Relaxed crystal structures

Li6SrRh (R-3m), relaxed in r2SCAN:
{"group": "R-3m", "cell": {"a": 4.463, "c": 29.973}, "sites": [["Rh", "3a", 0, 0, 0], ["Sr", "3b", 0, 0, 0.5], ["Li", "6c", 0, 0, 0.0825], ["Li", "6c", 0, 0, 0.2816], ["Li", "6c", 0, 0, 0.363]]}

Li6SrSi (R-3m), relaxed in r2SCAN:
{"group": "R-3m", "cell": {"a": 4.462, "c": 31.034}, "sites": [["Si", "3a", 0, 0, 0], ["Sr", "3b", 0, 0, 0.5], ["Li", "6c", 0, 0, 0.0833], ["Li", "6c", 0, 0, 0.2857], ["Li", "6c", 0, 0, 0.3635]]}

SrRhPb3 (I4mm), relaxed in r2SCAN:
{"group": "I4mm", "cell": {"a": 5.03, "c": 11.252}, "sites": [["Sr", "2a", 0, 0, 0], ["Rh", "2a", 0, 0, 0.3391], ["Pb", "2a", 0, 0, 0.5699], ["Pb", "4b", 0, 0.5, 0.2501]]}

SrRhPb3 (I4mm), relaxed in PBEsol:
{"group": "I4mm", "cell": {"a": 4.989, "c": 11.165}, "sites": [["Sr", "2a", 0, 0, 0], ["Rh", "2a", 0, 0, 0.3403], ["Pb", "2a", 0, 0, 0.5717], ["Pb", "4b", 0, 0.5, 0.251]]}

SrRh3Pb5 (P6/mmm), relaxed in r2SCAN:
{"group": "P6/mmm", "cell": {"a": 5.622, "c": 8.592}, "sites": [["Sr", "1a", 0, 0, 0], ["Rh", "3g", 0.5, 0, 0.5], ["Pb", "1b", 0, 0, 0.5], ["Pb", "4h", "1/3", "2/3", 0.2325]]}

SrRh3Tl5 (P6/mmm), relaxed in r2SCAN:
{"group": "P6/mmm", "cell": {"a": 5.554, "c": 8.265}, "sites": [["Sr", "1a", 0, 0, 0], ["Rh", "3g", 0.5, 0, 0.5], ["Tl", "1b", 0, 0, 0.5], ["Tl", "4h", "1/3", "2/3", 0.221]]}

SrRhTl3 (I4mm), relaxed in r2SCAN:
{"group": "I4mm", "cell": {"a": 5.277, "c": 10.022}, "sites": [["Sr", "2a", 0, 0, 0], ["Rh", "2a", 0, 0, 0.3021], ["Tl", "2a", 0, 0, 0.5671], ["Tl", "4b", 0, 0.5, 0.263]]}

SrRhTl3 (Pm-3m), relaxed in r2SCAN:
{"group": "Pm-3m", "cell": {"a": 5.251}, "sites": [["Sr", "1a", 0, 0, 0], ["Rh", "1b", 0.5, 0.5, 0.5], ["Tl", "3c", 0, 0.5, 0.5]]}

SrRhTl6 (P4/mmm), relaxed in r2SCAN:
{"group": "P4/mmm", "cell": {"a": 4.747, "c": 10.205}, "sites": [["Sr", "1a", 0, 0, 0], ["Rh", "1b", 0, 0, 0.5], ["Tl", "2h", 0.5, 0.5, 0.1435], ["Tl", "4i", 0, 0.5, 0.3463]]}

SrRhBi3 (I4mm), relaxed in r2SCAN:
{"group": "I4mm", "cell": {"a": 5.168, "c": 11.078}, "sites": [["Sr", "2a", 0, 0, 0], ["Rh", "2a", 0, 0, 0.321], ["Bi", "2a", 0, 0, 0.5605], ["Bi", "4b", 0, 0.5, 0.2401]]}

SrRhPb3 (P-6m2), relaxed in PBEsol:
{"group": "P-6m2", "cell": {"a": 6.476, "c": 3.891}, "sites": [["Sr", "1a", 0, 0, 0], ["Rh", "1c", "1/3", "2/3", 0], ["Pb", "3k", 0.5054, 0.4946, 0.5]]}

Sr2RhTl7 (P4mm), relaxed in r2SCAN:
{"group": "P4mm", "cell": {"a": 4.871, "c": 12.621}, "sites": [["Tl", "2c", 0.5, 0, 0], ["Rh", "1a", 0, 0, 0.0922], ["Tl", "1a", 0, 0, 0.3008], ["Sr", "1b", 0.5, 0.5, 0.2106], ["Tl", "2c", 0.5, 0, 0.4636], ["Tl", "1b", 0.5, 0.5, 0.6162], ["Tl", "1b", 0.5, 0.5, 0.8462], ["Sr", "1a", 0, 0, 0.7485]]}

SrRhPb3 (P4/nmm), relaxed in PBEsol:
{"group": "P4/nmm", "origin": 2, "cell": {"a": 4.867, "c": 11.878}, "sites": [["Pb", "2a", 0.75, 0.25, 0], ["Pb", "2b", 0.75, 0.25, 0.5], ["Rh", "2c", 0.25, 0.25, 0.104], ["Pb", "2c", 0.25, 0.25, 0.3215], ["Sr", "2c", 0.25, 0.25, 0.7848]]}

SrRh2Bi2 (I4/mmm), relaxed in r2SCAN:
{"group": "I4/mmm", "cell": {"a": 4.593, "c": 11.917}, "sites": [["Sr", "2a", 0, 0, 0], ["Rh", "4d", 0, 0.5, 0.25], ["Bi", "4e", 0, 0, 0.3654]]}
